Relaxed structures: Cd(0001) on PbWO4(001) (scheelite structure)

The metal film is strained to fit the substrate, and the learned potential PET-MAD placed it. DFT then relaxed the substrate's upper half and the film's two nearest planes, with the rest of the film rigid.

The substrate's slab alone (64 O, 16 Pb and 16 W atoms), relaxed in r2SCAN+rVV10:
96
Lattice="10.9047 0 0 0 10.9047 0 0 0 32.9826" pbc="T T F"
O 4.527 1.806 5.535
O 9.979 1.806 5.535
O 0.745 4.11 5.5
O 6.197 4.11 5.5
O 4.527 7.258 5.535
O 9.979 7.258 5.535
O 0.745 9.562 5.5
O 6.197 9.562 5.5
Pb 2.811 0.134 6.462
Pb 8.264 0.134 6.462
W 0.048 2.879 6.525
W 5.5 2.879 6.525
Pb 2.811 5.586 6.462
Pb 8.264 5.586 6.462
W 0.048 8.331 6.525
W 5.5 8.331 6.525
O 1.441 1.945 7.264
O 6.894 1.945 7.264
O 1.441 7.398 7.264
O 6.894 7.398 7.264
O 4.336 3.741 7.633
O 9.789 3.741 7.633
O 4.336 9.194 7.633
O 9.789 9.194 7.633
O 4.264 0.895 8.341
O 9.716 0.895 8.341
O 4.264 6.348 8.341
O 9.716 6.348 8.341
O 1.381 4.74 8.387
O 6.833 4.74 8.387
O 1.381 10.192 8.387
O 6.833 10.192 8.387
W 0.021 5.449 9.331
W 5.473 5.449 9.331
W 0.021 10.901 9.331
W 5.473 10.901 9.331
Pb 2.777 2.765 9.351
Pb 8.23 2.765 9.351
Pb 2.777 8.217 9.351
Pb 8.23 8.217 9.351
O 0.785 1.264 10.332
O 6.237 1.264 10.332
O 4.668 4.189 10.332
O 10.12 4.189 10.332
O 0.785 6.716 10.332
O 6.237 6.716 10.332
O 4.668 9.641 10.332
O 10.12 9.641 10.332
O 3.477 1.207 11.443
O 8.93 1.21 11.438
O 1.965 4.233 11.389
O 7.416 4.233 11.392
O 3.473 6.659 11.446
O 8.93 6.659 11.441
O 1.962 9.686 11.39
O 7.416 9.684 11.394
Pb 0.034 2.736 12.349
Pb 5.485 2.738 12.349
Pb 0.033 8.188 12.352
Pb 5.483 8.188 12.355
W 2.724 5.425 12.469
W 8.179 5.428 12.466
W 2.725 10.879 12.466
W 8.18 10.884 12.463
O 1.463 0.88 13.402
O 6.916 0.878 13.403
O 4.088 4.647 13.378
O 9.538 4.647 13.378
O 1.463 6.335 13.403
O 6.922 6.337 13.404
O 4.076 10.091 13.38
O 9.532 10.098 13.379
O 1.572 3.733 14.103
O 7.016 3.732 14.108
O 1.554 9.182 14.118
O 7.001 9.175 14.124
O 9.543 1.844 14.35
O 4.094 1.843 14.357
O 4.094 7.299 14.36
O 9.548 7.297 14.352
W 2.758 2.813 15.157
W 8.209 2.813 15.157
Pb 0.039 5.524 15.249
W 2.756 8.27 15.159
W 8.205 8.257 15.161
Pb 0.042 0.063 15.251
Pb 5.501 0.069 15.256
Pb 5.485 5.52 15.253
O 1.807 1.747 16.166
O 7.265 1.744 16.173
O 3.526 3.983 16.201
O 8.98 3.983 16.2
O 1.816 7.199 16.173
O 7.275 7.179 16.179
O 3.522 9.441 16.203
O 8.971 9.429 16.204

The strained film alone (60 Cd atoms), relaxed in r2SCAN+rVV10:
60
Lattice="10.9047 0 0 0 10.9047 0 0 0 32.9826" pbc="T T F"
Cd 6.49 1.053 18.976
Cd 0.677 2.498 19.017
Cd 8.674 3.244 19.038
Cd 5.767 3.959 19.049
Cd 2.846 4.669 18.999
Cd 10.845 5.407 19.033
Cd 7.937 6.151 19.009
Cd 5.015 6.856 19.04
Cd 2.106 7.571 19.012
Cd 10.106 8.312 19.032
Cd 7.2 9.056 19.048
Cd 4.29 9.761 18.968
Cd 9.4 0.334 19.058
Cd 3.582 1.763 19.073
Cd 1.384 10.48 19.064
Cd 4.028 3.496 21.747
Cd 4.761 0.58 21.784
Cd 1.847 1.312 21.756
Cd 9.847 2.042 21.788
Cd 6.936 2.765 21.775
Cd 1.12 4.22 21.794
Cd 9.115 4.949 21.756
Cd 6.209 5.676 21.769
Cd 3.297 6.398 21.773
Cd 0.391 7.125 21.771
Cd 8.388 7.854 21.772
Cd 5.476 8.583 21.759
Cd 2.576 9.306 21.781
Cd 10.57 10.034 21.774
Cd 7.659 10.767 21.762
Cd 9.376 0.322 24.455
Cd 6.468 1.049 24.455
Cd 3.56 1.776 24.455
Cd 0.652 2.503 24.455
Cd 8.649 3.23 24.455
Cd 5.741 3.957 24.455
Cd 2.833 4.684 24.455
Cd 10.83 5.411 24.455
Cd 7.922 6.138 24.455
Cd 5.014 6.865 24.455
Cd 2.106 7.592 24.455
Cd 10.103 8.319 24.455
Cd 7.195 9.046 24.455
Cd 4.287 9.773 24.455
Cd 1.379 10.5 24.455
Cd 4.772 0.565 27.24
Cd 1.864 1.292 27.24
Cd 9.861 2.019 27.24
Cd 6.953 2.746 27.24
Cd 4.045 3.473 27.24
Cd 1.137 4.2 27.24
Cd 9.134 4.926 27.24
Cd 6.226 5.653 27.24
Cd 3.318 6.38 27.24
Cd 0.41 7.107 27.24
Cd 8.407 7.834 27.24
Cd 5.499 8.561 27.24
Cd 2.591 9.288 27.24
Cd 10.588 10.015 27.24
Cd 7.68 10.742 27.24

The substrate's slab alone (64 O, 16 Pb and 16 W atoms), relaxed in r2SCAN+rVV10:
96
Lattice="10.9047 0 0 0 10.9047 0 0 0 32.9826" pbc="T T F"
O 4.527 1.806 5.535
O 9.979 1.806 5.535
O 0.745 4.11 5.5
O 6.197 4.11 5.5
O 4.527 7.258 5.535
O 9.979 7.258 5.535
O 0.745 9.562 5.5
O 6.197 9.562 5.5
Pb 2.811 0.134 6.462
Pb 8.264 0.134 6.462
W 0.048 2.879 6.525
W 5.5 2.879 6.525
Pb 2.811 5.586 6.462
Pb 8.264 5.586 6.462
W 0.048 8.331 6.525
W 5.5 8.331 6.525
O 1.441 1.945 7.264
O 6.894 1.945 7.264
O 1.441 7.398 7.264
O 6.894 7.398 7.264
O 4.336 3.741 7.633
O 9.789 3.741 7.633
O 4.336 9.194 7.633
O 9.789 9.194 7.633
O 4.264 0.895 8.341
O 9.716 0.895 8.341
O 4.264 6.348 8.341
O 9.716 6.348 8.341
O 1.381 4.74 8.387
O 6.833 4.74 8.387
O 1.381 10.192 8.387
O 6.833 10.192 8.387
W 0.021 5.449 9.331
W 5.473 5.449 9.331
W 0.021 10.901 9.331
W 5.473 10.901 9.331
Pb 2.777 2.765 9.351
Pb 8.23 2.765 9.351
Pb 2.777 8.217 9.351
Pb 8.23 8.217 9.351
O 0.785 1.264 10.332
O 6.237 1.264 10.332
O 4.668 4.189 10.332
O 10.12 4.189 10.332
O 0.785 6.716 10.332
O 6.237 6.716 10.332
O 4.668 9.641 10.332
O 10.12 9.641 10.332
O 3.474 1.213 11.445
O 8.926 1.213 11.445
O 1.965 4.238 11.387
O 7.417 4.238 11.387
O 3.474 6.665 11.445
O 8.926 6.665 11.445
O 1.965 9.691 11.387
O 7.417 9.691 11.387
Pb 0.038 2.748 12.35
Pb 5.49 2.748 12.35
Pb 0.038 8.201 12.35
Pb 5.49 8.201 12.35
W 2.726 5.43 12.467
W 8.178 5.43 12.467
W 2.726 10.882 12.467
W 8.178 10.882 12.467
O 1.477 0.897 13.409
O 6.929 0.897 13.409
O 4.097 4.669 13.376
O 9.549 4.669 13.376
O 1.477 6.35 13.409
O 6.929 6.35 13.409
O 4.097 10.121 13.376
O 9.549 10.121 13.376
O 1.581 3.751 14.092
O 7.034 3.751 14.092
O 1.581 9.204 14.092
O 7.034 9.204 14.092
O 4.117 1.883 14.386
O 9.569 1.883 14.386
O 4.117 7.336 14.386
O 9.569 7.336 14.386
W 2.762 2.846 15.162
W 8.215 2.846 15.162
W 2.762 8.299 15.162
W 8.215 8.299 15.162
Pb 0.061 0.1 15.258
Pb 5.514 0.1 15.258
Pb 0.061 5.552 15.258
Pb 5.514 5.552 15.258
O 1.806 1.782 16.169
O 7.258 1.782 16.169
O 3.501 4.034 16.206
O 8.953 4.034 16.206
O 1.806 7.234 16.168
O 7.258 7.234 16.169
O 3.501 9.487 16.206
O 8.953 9.487 16.206

The strained film alone (60 Cd atoms), relaxed in r2SCAN+rVV10:
60
Lattice="10.9047 0 0 0 10.9047 0 0 0 32.9826" pbc="T T F"
Cd 9.327 0.255 18.58
Cd 6.419 0.982 18.58
Cd 3.511 1.709 18.58
Cd 0.603 2.436 18.581
Cd 8.6 3.163 18.581
Cd 5.692 3.89 18.581
Cd 2.784 4.617 18.58
Cd 10.781 5.344 18.581
Cd 7.873 6.071 18.58
Cd 4.965 6.798 18.581
Cd 2.057 7.525 18.581
Cd 10.054 8.252 18.58
Cd 7.146 8.979 18.58
Cd 4.238 9.706 18.58
Cd 1.33 10.433 18.581
Cd 4.699 0.518 21.298
Cd 1.791 1.245 21.298
Cd 9.788 1.972 21.298
Cd 6.88 2.699 21.298
Cd 3.972 3.426 21.298
Cd 1.064 4.153 21.298
Cd 9.061 4.88 21.298
Cd 6.153 5.607 21.298
Cd 3.245 6.334 21.298
Cd 0.337 7.061 21.298
Cd 8.334 7.788 21.298
Cd 5.426 8.515 21.298
Cd 2.518 9.242 21.298
Cd 10.515 9.969 21.298
Cd 7.607 10.696 21.298
Cd 9.321 0.261 23.966
Cd 6.413 0.988 23.966
Cd 3.505 1.715 23.966
Cd 0.597 2.442 23.966
Cd 8.594 3.169 23.966
Cd 5.686 3.896 23.966
Cd 2.778 4.623 23.966
Cd 10.775 5.35 23.966
Cd 7.867 6.077 23.966
Cd 4.959 6.804 23.966
Cd 2.051 7.531 23.966
Cd 10.048 8.258 23.966
Cd 7.14 8.985 23.966
Cd 4.232 9.712 23.966
Cd 1.324 10.439 23.966
Cd 4.716 0.504 26.752
Cd 1.808 1.231 26.752
Cd 9.805 1.958 26.752
Cd 6.897 2.685 26.752
Cd 3.989 3.412 26.752
Cd 1.082 4.139 26.752
Cd 9.078 4.866 26.752
Cd 6.17 5.593 26.752
Cd 3.262 6.32 26.752
Cd 0.355 7.046 26.752
Cd 8.351 7.773 26.752
Cd 5.443 8.5 26.752
Cd 2.535 9.227 26.752
Cd 10.532 9.954 26.752
Cd 7.624 10.681 26.752
